Relaxed surfaces of Ca2Pt2Sn3 (Cmcm)

Miller indices refer to the conventional cell with roughly a = 4.6 Å, b = 19.5 Å, c = 7.3 Å. A slab's termination, or an adsorbate's site, needn't be the most stable one. Unless it was free, the lattice is the bulk crystal's, which may come from another functional.

A (112) slab (16 Ca, 16 Pt and 24 Sn atoms), relaxed in r2SCAN+rVV10 with the first 28 atoms held:
56
Lattice="9.9111 0 0 -1.9799 11.4835 0 0 0 25.2509" pbc="T T F"
Pt 5.695 1.231 10.356
Sn 4.716 3.769 10.567
Sn 7.156 7.469 10.643
Ca 4.871 9.708 10.74
Pt 4.705 6.475 10.924
Sn 0.775 2.165 11.027
Ca 7.864 4.312 11.043
Sn 8.146 1.082 11.378
Ca -0.923 10.418 11.362
Pt 2.236 8.256 11.481
Ca 2.07 5.022 11.665
Sn -0.214 7.262 11.762
Sn 2.225 10.961 11.838
Pt 3.226 2.016 12.049
Pt 4.705 4.478 13.202
Sn 3.726 7.016 13.413
Sn 6.166 10.715 13.489
Ca 5.861 1.472 13.586
Pt 3.715 9.722 13.77
Sn -0.214 5.412 13.873
Ca 6.874 7.559 13.889
Ca 0.067 2.182 14.208
Sn 7.156 4.329 14.224
Pt 3.226 0.019 14.327
Ca 1.08 8.269 14.511
Sn -1.204 10.509 14.608
Sn 3.215 2.724 14.684
Pt 2.236 5.263 14.895
Sn 8.313 4.497 7.3
Sn 5.735 0.331 7.856
Pt 4.866 9.503 7.941
Ca 5.649 5.94 8.037
Sn -0.337 10.661 8.036
Sn 7.364 8.905 8.093
Ca 8.85 1.082 8.186
Pt 6.542 3.084 8.553
Ca 0.136 7.205 8.55
Sn 0.712 3.91 8.657
Ca 3.086 1.822 8.773
Pt 2.981 5.141 9.028
Sn 3.184 7.762 8.956
Pt 2 10.222 9.161
Pt 3.951 7.756 16.09
Pt 4.95 1.353 16.223
Sn 2.767 10.215 16.295
Ca 4.845 4.672 16.478
Sn 7.219 2.584 16.594
Pt 1.389 3.41 16.698
Ca 5.815 10.772 16.701
Ca -0.919 5.411 17.065
Ca 2.282 0.554 17.214
Sn 6.288 7.316 17.214
Sn -1.412 9.072 17.158
Pt 1.085 8.474 17.31
Sn 2.197 6.163 17.395
Sn 9.53 1.997 17.951

A (001) slab (16 Ca, 16 Pt and 24 Sn atoms), relaxed in r2SCAN+rVV10 with the first 22 atoms held:
56
Lattice="8.8595 0 0 -2.2149 9.6604 0 0 0 30.1594" pbc="T T F"
Sn 0 8.357 12.698
Sn 4.43 8.357 12.698
Pt 2.215 3.817 12.81
Pt 6.645 3.817 12.81
Pt 0 5.843 13.565
Pt 4.43 5.843 13.565
Sn 2.215 1.303 13.676
Sn 6.645 1.303 13.676
Ca 0 3.14 15.08
Ca 4.43 3.14 15.08
Sn 2.215 5.346 15.08
Sn 6.645 5.346 15.08
Ca 2.215 8.576 15.08
Ca 6.645 8.576 15.08
Sn 2.215 1.303 16.483
Sn 6.645 1.303 16.483
Pt 0 5.843 16.595
Pt 4.43 5.843 16.595
Pt 2.215 3.817 17.35
Pt 6.645 3.817 17.35
Sn 0 8.357 17.461
Sn 4.43 8.357 17.461
Ca 2.24 7.92 7.794
Sn 2.272 4.506 8.122
Sn 2.83 1.148 8.245
Sn 6.02 1.152 8.325
Ca 6.656 4.667 8.34
Pt 0.308 5.923 9.199
Pt 4.188 5.952 9.238
Sn -0.429 8.409 9.667
Sn 4.907 8.444 9.659
Pt 2.253 2.88 10.209
Pt 6.613 2.744 10.312
Ca 0.048 1.028 11.19
Ca 4.391 0.897 11.273
Sn -0.007 4.223 11.253
Sn 4.439 4.217 11.267
Ca 2.219 6.518 11.39
Ca 6.64 6.498 11.492
Ca 2.21 6.498 18.668
Ca 6.649 6.518 18.77
Ca -0.039 0.897 18.887
Sn 0.009 4.217 18.893
Sn 4.423 4.223 18.906
Ca 4.478 1.028 18.969
Pt 2.183 2.744 19.847
Pt 6.683 2.88 19.951
Sn 0.477 8.444 20.5
Sn 4.001 8.409 20.493
Pt -0.241 5.952 20.922
Pt 4.738 5.923 20.96
Sn 1.59 1.152 21.835
Ca 2.226 4.667 21.819
Sn 7.26 1.148 21.914
Sn 6.702 4.506 22.037
Ca 6.669 7.92 22.365

A (132) slab (16 Ca, 16 Pt and 24 Sn atoms), relaxed in r2SCAN+rVV10 with the first 22 atoms held:
56
Lattice="11.653 0 0 5.0518 10.5808 0 0 0 25.2788" pbc="T T F"
Ca 11.333 0.068 11.041
Ca 8.874 6.975 10.976
Pt 5.716 7.711 10.99
Pt 7.89 9.913 11.027
Sn 2.275 1.896 11.451
Pt 12.033 7.477 11.514
Sn 14.701 8.048 11.455
Ca 5.506 1.945 11.88
Sn 8.737 1.593 12.13
Sn 8.102 4.276 12.514
Ca 11.333 3.925 12.764
Pt 9.858 8.973 13.13
Sn 2.911 3.973 13.193
Sn 7.19 8.403 13.189
Ca 5.506 5.801 13.603
Pt 14.001 6.537 13.617
Pt 4.522 8.739 13.654
Ca 13.017 9.475 13.669
Sn 10.561 0.722 14.078
Pt 8.665 6.303 14.141
Sn 11.333 6.874 14.082
Ca 2.139 0.771 14.507
Sn 9.605 6.232 7.603
Ca 6.327 6.517 7.856
Sn 8.932 0.225 8.13
Pt 11.423 0.848 8.307
Sn 5.572 3.5 8.36
Ca 12.217 8.189 8.37
Ca 3.692 0.948 8.487
Pt 8.964 8.555 8.68
Sn 6.429 9.383 8.77
Sn 12.662 2.965 9.048
Pt 15.465 8.74 9
Pt 6.543 1.229 9.169
Ca 8.937 3.28 9.181
Sn 11.405 5.471 9.748
Ca 3.058 5.201 10.155
Sn 6.208 5.093 10.623
Sn 10.549 9.609 10.606
Pt 13.174 10.057 10.642
Sn 5.276 0.028 15.244
Ca 7.897 2.699 15.516
Sn 4.313 2.857 15.584
Pt 10.35 4.776 15.63
Pt 6.511 7.96 15.783
Sn 3.91 7.127 15.866
Pt 13.055 7.859 15.978
Ca 13.308 4.866 16.153
Pt 5.444 5.042 16.312
Sn 11.157 2.444 16.418
Sn 7.873 5.789 16.633
Ca 16.165 9.942 16.911
Ca 10.38 7.643 16.999
Sn 12.686 10.247 17.002
Sn 8.04 9.697 17.189
Sn 2.145 1.891 17.62

A (113) slab (20 Ca, 20 Pt and 30 Sn atoms), relaxed in r2SCAN+rVV10 with the first 28 atoms held:
70
Lattice="9.9111 0 0 -2.9698 15.0029 0 0 0 26.4631" pbc="T T F"
Sn 3.726 7.578 11.111
Pt 1.246 12.156 11.158
Pt 4.705 5.046 11.386
Ca 6.874 8.201 11.475
Sn -1.204 11.234 11.622
Sn -0.214 6.09 11.867
Ca 1.08 9.016 11.952
Ca 5.861 2.167 12.333
Sn 7.156 5.094 12.418
Sn 5.176 14.952 12.662
Ca 0.067 2.982 12.809
Pt 2.236 6.138 12.899
Pt 2.726 14.03 13.127
Sn 3.215 3.605 13.173
Pt 3.226 0.881 13.336
Sn 2.736 11.306 13.29
Pt 3.715 8.774 13.564
Ca 5.884 11.929 13.654
Sn -2.194 14.962 13.801
Sn -1.204 9.818 14.046
Ca 0.09 12.744 14.13
Ca 4.871 5.895 14.511
Sn 6.166 8.821 14.596
Sn 7.156 3.677 14.841
Ca -0.923 6.71 14.988
Pt 1.246 9.866 15.077
Pt 4.705 2.755 15.306
Sn 2.225 7.333 15.352
Sn 7.364 7.887 7.901
Sn 3.292 0.941 8.174
Ca 4.548 8.955 8.234
Ca -0.779 10.617 8.525
Sn 2.261 11.181 8.794
Pt 0.796 13.477 8.841
Sn 0.827 2.482 9.069
Sn 4.842 3.76 9.063
Sn -0.169 7.274 9.131
Ca 8.003 4.542 9.231
Pt 5.653 6.469 9.264
Pt 1.987 8.665 9.369
Pt 5.795 1.39 9.499
Ca 2.096 5.24 9.822
Sn 6.331 11.252 9.994
Sn 8.355 1.264 10.095
Ca 3.919 13.417 10.159
Ca -1.865 14.232 10.421
Pt 3.03 2.423 10.679
Pt 3.92 10.394 10.842
Sn 1.216 14.894 11.074
Sn 4.735 0.017 15.389
Pt 2.031 4.517 15.621
Pt 2.921 12.488 15.784
Ca 7.816 0.68 16.042
Ca 2.033 1.495 16.304
Sn -2.404 13.647 16.368
Sn -0.38 3.66 16.469
Ca 3.855 9.672 16.641
Pt 0.156 13.521 16.964
Pt 3.964 6.247 17.094
Pt 0.299 8.442 17.199
Ca -2.052 10.369 17.232
Sn 6.12 7.637 17.332
Sn 1.11 11.152 17.4
Sn 5.125 12.43 17.394
Pt 5.155 1.435 17.622
Sn 3.691 3.73 17.669
Ca 6.73 4.294 17.938
Ca 1.403 5.956 18.229
Sn 2.659 13.97 18.289
Sn 8.498 7.025 18.562

A (131) slab (16 Ca, 16 Pt and 24 Sn atoms), relaxed in r2SCAN+rVV10 with the first 21 atoms held:
56
Lattice="8.7706 0 0 3.356 11.2344 0 0 0 27.8583" pbc="T T F"
Pt 8.534 7.283 11.801
Ca 0.604 1.507 11.929
Sn 2.934 4.174 12.114
Sn 6.201 0.957 12.427
Ca 7.227 9.998 12.524
Pt 4.149 9.025 12.836
Sn 6.108 7.125 13.041
Sn 10.493 8.012 13.568
Pt 3.682 6.113 13.773
Ca 9.375 5.139 14.085
Sn 7.045 2.946 14.182
Sn 4.897 10.963 14.495
Ca 3.871 2.396 14.68
Pt 8.067 7.855 14.807
Pt 6.297 5.331 15.089
Ca 10.493 10.79 15.217
Sn 0.697 2.223 15.401
Sn 7.319 10.24 15.714
Ca 4.989 8.047 15.811
Pt 10.682 7.073 16.123
Sn 3.871 5.174 16.329
Sn 2.573 6.941 7.17
Ca 4.944 9.373 7.628
Sn 5.639 3.418 8.063
Ca 8.286 6.44 8.342
Sn 5.068 6.264 8.419
Sn 8.412 3.285 8.46
Ca 2.623 3.855 8.541
Pt 10.86 8.923 8.813
Ca 6.8 0.508 9.115
Pt 0.892 1.108 9.151
Sn 8.42 9.151 9.789
Pt 6.44 10.881 9.807
Pt 6.018 7.908 10.351
Sn 4.035 9.919 10.391
Sn 4.128 1.908 10.671
Ca 2.902 7.035 10.795
Sn 9.224 4.831 10.92
Ca 6.102 4.563 11.282
Pt 10.372 9.836 11.579
Sn 8.204 6.061 16.818
Pt 1.479 4.216 16.921
Ca 7.079 3.044 17.301
Sn 4.77 0.868 17.697
Sn 2.716 8.961 17.874
Ca 1.501 0.192 18.028
Pt 5.78 5.89 18.109
Pt 4.063 3.358 18.274
Ca 8.227 8.708 18.446
Pt 8.411 4.873 19.123
Ca 2.709 6.045 19.136
Sn 5.173 8.243 19.174
Sn 10.271 11.161 19.302
Sn 1.632 3.073 19.401
Pt 8.015 2.187 19.833
Sn 6.011 3.97 20.075

A (131) slab (24 Ca, 24 Pt and 36 Sn atoms), relaxed in r2SCAN+rVV10 with the first 22 atoms held:
84
Lattice="8.7706 0 0 3.356 11.2344 0 0 0 34.4335" pbc="T T F"
Pt 8.067 7.855 14.807
Pt 6.297 5.331 15.089
Ca 10.493 10.79 15.217
Sn 0.697 2.223 15.401
Sn 7.319 10.24 15.714
Ca 4.989 8.047 15.811
Pt 10.682 7.073 16.123
Sn 3.871 5.174 16.329
Sn 8.256 6.061 16.855
Pt 1.444 4.161 17.061
Ca 7.137 3.188 17.373
Sn 4.807 0.995 17.47
Sn 11.43 9.012 17.783
Ca 1.633 0.445 17.967
Pt 5.83 5.903 18.095
Pt 4.059 3.38 18.377
Ca 8.256 8.838 18.504
Sn 7.23 0.271 18.689
Sn 5.082 8.288 19.002
Ca 2.752 6.095 19.099
Pt 8.445 5.122 19.411
Sn 1.633 3.222 19.616
Sn 2.597 7.03 7.169
Ca 4.961 9.45 7.707
Sn 5.679 3.422 8.012
Ca 8.306 6.444 8.34
Ca 2.645 3.955 8.423
Sn 5.095 6.294 8.398
Sn 8.459 3.262 8.484
Pt 10.968 8.95 8.902
Ca 6.897 0.49 9.141
Pt 0.999 1.117 9.233
Pt 6.523 10.812 9.813
Sn 8.534 9.117 9.873
Pt 6.088 7.902 10.329
Sn 4.146 1.932 10.443
Sn 4.117 9.935 10.548
Ca 2.962 7.017 10.847
Sn 9.285 4.832 10.884
Ca 6.14 4.598 11.264
Pt 10.431 9.909 11.671
Pt 8.529 7.204 11.827
Ca 0.615 1.657 11.974
Sn 2.965 4.044 12.073
Sn 6.091 1.025 12.36
Ca 7.239 10.02 12.539
Sn 6.103 7.166 13.039
Pt 4.123 8.992 13.021
Sn 10.464 7.973 13.571
Pt 3.691 6.055 13.735
Sn 7.056 2.994 14.107
Ca 9.42 5.111 14.075
Sn 4.912 10.982 14.527
Ca 3.912 2.427 14.678
Sn 6.027 4.117 20.162
Pt 7.974 2.245 20.275
Ca 4.892 1.274 20.607
Sn 6.029 10.227 20.689
Sn 9.163 7.083 21.067
Pt 3.58 4.103 21.35
Ca 11.572 9.811 21.408
Pt 1.631 1.246 21.478
Ca 5.972 6.792 21.906
Sn 8.37 9.536 22.079
Sn 2.812 6.469 22.326
Ca 9.293 4.209 22.403
Pt 5.992 3.36 22.834
Sn 8.058 1.474 22.865
Sn 3.509 2.141 23.215
Pt 5.689 0.459 23.429
Ca 5.876 10.361 23.83
Sn 3.542 8.198 24.464
Sn 7.008 5.114 24.555
Pt 1.2 2.041 24.655
Ca 9.104 7.535 24.697
Pt 11.63 10.737 24.708
Ca 3.768 4.742 24.921
Pt 3.803 1.051 25.587
Ca 6.985 2.179 25.734
Sn 9.483 4.36 25.796
Sn 9.165 10.497 25.868
Sn 5.746 7.276 26
Pt 6.811 9.584 26.383
Sn 1.427 0.093 26.583

A (110) slab (24 Ca, 24 Pt and 36 Sn atoms), relaxed in r2SCAN+rVV10 with the first 30 atoms held:
84
Lattice="9.9111 0 0 0 15.1394 0 0 0 27.9732" pbc="T T F"
Ca 7.864 1.892 11.828
Ca 7.864 9.462 11.828
Ca 0.067 5.677 12.312
Ca 0.067 13.247 12.312
Ca 2.07 1.892 12.772
Ca 2.07 9.462 12.772
Sn 3.215 5.677 13.034
Sn 3.215 13.247 13.034
Pt 4.705 0.378 13.376
Pt 4.705 3.407 13.376
Pt 4.705 7.947 13.376
Pt 4.705 10.977 13.376
Sn 7.156 4.274 13.938
Sn 7.156 7.081 13.938
Sn 7.156 11.844 13.938
Sn 7.156 14.65 13.938
Sn 9.697 0.489 14.52
Sn 9.697 3.296 14.52
Sn 9.697 8.059 14.52
Sn 9.697 10.866 14.52
Pt 2.236 4.162 15.082
Pt 2.236 7.192 15.082
Pt 2.236 11.732 15.082
Pt 2.236 14.762 15.082
Sn 3.726 1.892 15.424
Sn 3.726 9.462 15.424
Ca 4.871 5.677 15.686
Ca 4.871 13.247 15.686
Ca 6.874 1.892 16.145
Ca 6.874 9.462 16.145
Ca 7.959 1.892 7.995
Ca 3.443 1.892 8.479
Sn 4.624 5.58 8.543
Ca 1.504 5.757 8.492
Ca 1.504 13.167 8.492
Sn 4.624 13.344 8.543
Ca 3.349 9.462 8.559
Sn 8.251 7.403 8.705
Sn 8.251 11.522 8.705
Pt 5.959 0.43 9.446
Pt 5.959 3.355 9.446
Sn 8.25 4.652 9.428
Pt 5.78 7.868 9.432
Pt 5.78 11.056 9.432
Sn 8.25 14.272 9.428
Sn 0.773 0.511 10.091
Sn 0.773 3.273 10.091
Sn 0.685 8.086 10.276
Sn 0.685 10.839 10.276
Pt 3.237 4.21 10.642
Pt 3.208 7.151 10.596
Pt 3.208 11.773 10.596
Pt 3.237 14.715 10.642
Sn 4.66 1.892 11.215
Sn 4.693 9.462 11.221
Ca 5.894 5.724 11.385
Ca 5.894 13.2 11.385
Ca 8.965 5.634 16.862
Ca 8.965 13.291 16.862
Ca 0.933 1.892 17.086
Ca 1.011 9.462 17.122
Sn 2.256 5.726 17.231
Sn 2.256 13.198 17.231
Pt 3.648 0.375 17.706
Pt 3.648 3.41 17.706
Pt 3.77 7.992 17.847
Pt 3.77 10.933 17.847
Sn 6.198 6.911 18.308
Sn 6.198 12.013 18.308
Sn 6.085 4.096 18.489
Sn 6.085 14.828 18.489
Pt 1.119 4.11 18.963
Pt 1.127 7.282 19.009
Pt 1.127 11.642 19.009
Pt 1.119 14.814 18.963
Sn 8.584 8.04 19.441
Sn 8.584 10.884 19.441
Sn 8.612 0.497 19.465
Sn 8.612 3.287 19.465
Sn 2.51 1.892 19.744
Sn 2.4 9.462 19.941
Ca 5.527 9.462 19.896
Ca 3.508 5.671 19.97
Ca 3.508 13.253 19.97

A (132) slab (32 Ca, 32 Pt and 48 Sn atoms), relaxed in r2SCAN+rVV10 with the first 44 atoms held:
112
Lattice="11.725 0 0 1.6834 21.0317 0 0 0 25.5289" pbc="T T F"
Ca 11.649 0.318 11.041
Ca 5.097 5.513 10.976
Pt 7.325 7.667 11.027
Pt 4.4 8.68 10.99
Ca 6.628 10.834 11.041
Ca 11.801 16.029 10.976
Pt 2.304 18.183 11.027
Pt 11.105 19.196 10.99
Sn 8.576 0.717 11.455
Pt 6.911 2.879 11.514
Sn 9.396 9.279 11.451
Sn 3.555 11.233 11.455
Pt 1.89 13.395 11.514
Sn 4.375 19.795 11.451
Ca 10.831 6.385 11.88
Ca 5.811 16.9 11.88
Sn 11.906 3.317 12.13
Sn 6.885 13.833 12.13
Sn 2.329 5.047 12.514
Sn 9.033 15.563 12.514
Ca 3.404 1.98 12.764
Ca 10.108 12.496 12.764
Pt 7.325 5.486 13.13
Pt 2.304 16.002 13.13
Sn 5.66 7.647 13.189
Sn 11.544 9.601 13.193
Sn 12.364 18.163 13.189
Sn 6.523 20.117 13.193
Pt 6.911 0.698 13.617
Ca 2.587 8.046 13.603
Pt 1.89 11.214 13.617
Ca 9.291 18.562 13.603
Ca 9.138 2.852 13.669
Pt 4.814 10.2 13.654
Ca 4.117 13.368 13.669
Pt 11.518 20.716 13.654
Sn 0.181 1.297 14.078
Sn 6.065 3.25 14.082
Pt 4.4 5.412 14.141
Sn 6.885 11.813 14.078
Sn 12.769 13.766 14.082
Pt 11.105 15.928 14.141
Ca 8.321 8.918 14.507
Ca 3.3 19.434 14.507
Sn 11.5 15.071 7.561
Sn 4.511 4.791 7.682
Ca 10.294 18.188 7.858
Sn 10.669 2.552 8.094
Sn 5.935 13.04 8.176
Pt 0.635 0.616 8.302
Pt 7.305 10.798 8.293
Ca 2.695 13.518 8.342
Ca 7.57 3.054 8.383
Sn 7.245 17.55 8.36
Sn 12.087 7.13 8.472
Ca 8.98 7.723 8.453
Ca 4.145 18.115 8.497
Pt 6.579 6.042 8.697
Sn 5.806 8.589 8.725
Pt 1.564 16.641 8.674
Sn 12.94 19.287 8.779
Pt 9.499 0.309 8.996
Pt 4.551 10.959 9.039
Sn 3.07 0.417 9.082
Pt 10.564 5.157 9.149
Sn 9.755 10.929 9.091
Ca 1.668 3.834 9.198
Ca 8.585 14.522 9.204
Pt 5.648 15.653 9.169
Sn 4.791 2.623 9.747
Sn 11.576 13.093 9.694
Ca 1.035 9.947 10.121
Ca 7.688 20.561 10.121
Sn 2.458 6.998 10.307
Pt 9.73 2.949 10.642
Sn 8.213 5.14 10.63
Pt 4.732 13.471 10.617
Sn 3.186 15.649 10.588
Sn 8.95 17.647 10.627
Sn 4.388 16.214 14.856
Sn 8.986 5.801 15.244
Ca 7.513 15.014 15.427
Sn 6.206 18.376 15.418
Ca 0.73 4.667 15.493
Pt 3.775 3.276 15.631
Sn 11.127 7.919 15.614
Pt 10.388 13.732 15.555
Pt 4.939 8.134 15.782
Pt 11.641 18.534 15.809
Sn 3.061 10.126 15.858
Sn 9.773 20.557 15.855
Pt 7.686 2.118 15.987
Pt 2.682 12.729 15.969
Ca 5.034 0.624 16.171
Ca 11.817 11.226 16.197
Pt 1.865 7.837 16.326
Sn 1.894 1.742 16.445
Sn 8.673 12.013 16.411
Ca 1.634 15.677 16.416
Pt 8.568 18.268 16.37
Sn 3.573 5.954 16.605
Sn 10.251 16.36 16.63
Ca 5.823 10.856 16.899
Ca 10.783 0.471 16.964
Sn 9.606 3.584 17.047
Ca 6.318 4.447 17.005
Sn 4.582 14.2 17.043
Sn 7.155 7.475 17.172
Sn 9.304 9.413 17.638
Sn 1.82 18.522 17.676
Sn 3.983 20.307 17.745
Ca 4.749 17.27 18.004

A (133) slab (20 Ca, 20 Pt and 30 Sn atoms), relaxed in r2SCAN+rVV10 with the first 28 atoms held:
70
Lattice="11.725 0 0 4.1938 13.3112 0 0 0 25.3621" pbc="T T F"
Ca 8.321 3.573 10.775
Pt 4.4 0.064 11.108
Ca 13.332 10.771 11.15
Sn 9.033 6.985 11.428
Pt 11.105 8.65 11.525
Sn 10.259 11.244 11.477
Sn 9.396 0.615 11.625
Sn 11.544 2.387 11.661
Sn 3.149 5.069 11.809
Pt 14.029 7.664 11.761
Sn 4.375 9.328 11.859
Ca 11.801 5.542 12.136
Pt 4.814 2.938 12.178
Ca 5.087 12.741 12.512
Ca 5.811 6.575 12.85
Ca 6.628 0.462 13.226
Pt 1.89 3.066 13.184
Sn 6.523 9.987 13.503
Sn 3.555 0.935 13.553
Pt 8.594 11.652 13.601
Sn 6.885 3.618 13.701
Sn 9.033 5.389 13.737
Pt 11.518 10.666 13.837
Sn 12.364 8.071 13.885
Sn 13.59 12.33 13.934
Ca 9.291 8.544 14.212
Pt 2.304 5.941 14.254
Ca 10.108 2.431 14.587
Sn 9.023 9.397 7.415
Sn 9.029 3.931 7.528
Sn 12.296 12.311 7.901
Ca 9.184 12.631 8.214
Pt 8.002 1.722 8.346
Ca 10.401 6.66 8.414
Pt 14.01 10.477 8.482
Ca 10.8 0.578 8.701
Sn 11.59 3.747 8.992
Pt 10.919 10.214 8.953
Sn 7.347 6.399 9.138
Sn 4.761 10.527 9.216
Ca 4.127 7.153 9.282
Sn 12.826 8.287 9.38
Sn 6.358 12.857 9.52
Sn 5.664 2.132 9.698
Pt 13.242 5.701 9.736
Ca 2.592 2.565 10.002
Pt 11.396 13.281 10.293
Pt 5.57 4.915 10.409
Ca 7.677 9.768 10.477
Ca 3.221 9.547 14.885
Pt 1.135 1.09 14.953
Pt 11.227 6.035 15.069
Ca 4.113 3.439 15.36
Pt 5.188 0.303 15.626
Sn 12.765 3.872 15.664
Sn 4.54 6.459 15.842
Sn 9.797 11.028 15.982
Sn 6.137 8.788 16.146
Ca 6.771 12.162 16.08
Sn 15.276 12.916 16.225
Sn 6.839 2.257 16.37
Pt 11.704 9.101 16.409
Ca 7.629 5.426 16.661
Pt 8.613 8.839 16.88
Ca 12.222 12.656 16.948
Pt 10.427 4.283 17.017
Ca 13.439 6.685 17.148
Sn 10.327 7.005 17.461
Sn 9.4 2.073 17.834
Sn 13.6 9.919 17.947

A (111) slab (12 Ca, 12 Pt and 18 Sn atoms), relaxed in r2SCAN+rVV10 with the first 14 atoms held:
42
Lattice="8.7706 0 0 1.1187 9.8477 0 0 0 25.8783" pbc="T T F"
Pt 8.445 5.769 11.261
Ca 1.633 0.878 11.461
Sn 1.633 4.047 12.088
Sn 7.23 0.956 12.199
Sn 9.193 8.15 12.178
Sn 6.019 5.059 12.289
Ca 6.019 8.227 12.916
Pt 7.978 3.337 13.117
Pt 3.592 5.324 13.51
Sn 2.845 7.875 13.568
Ca 4.9 2.523 13.736
Ca 9.285 5.84 14.392
Sn 2.57 0.489 14.559
Pt 1.822 3.04 14.618
Sn 2.705 9.001 7.835
Pt 2.066 6.483 8.033
Ca 3.392 2.052 8.15
Sn 4.299 5.114 8.338
Sn 0.209 1.58 8.396
Sn 8.466 5.677 8.57
Ca 8.335 8.81 9.199
Sn 5.12 8.681 9.255
Pt 1.397 3.777 9.385
Ca 6.998 3.264 9.949
Pt 6.104 6.352 9.893
Pt 4.036 3.713 10.741
Ca 2.868 6.624 10.682
Sn 4.767 1.093 10.859
Pt 6.163 5.069 15.058
Ca 9.159 9.744 15.32
Sn 8.165 3.22 15.73
Sn 3.773 4.286 16.083
Sn 6.925 7.389 16.104
Sn 4.658 0.104 16.57
Pt 5.694 2.516 16.551
Ca 3.578 7.408 16.669
Pt 1.314 4.787 16.889
Ca 2.007 1.997 17.52
Pt 7.929 1.393 17.666
Sn 9.173 7.031 17.891
Ca 6.957 4.702 18.038
Sn 1.716 9.313 18.683
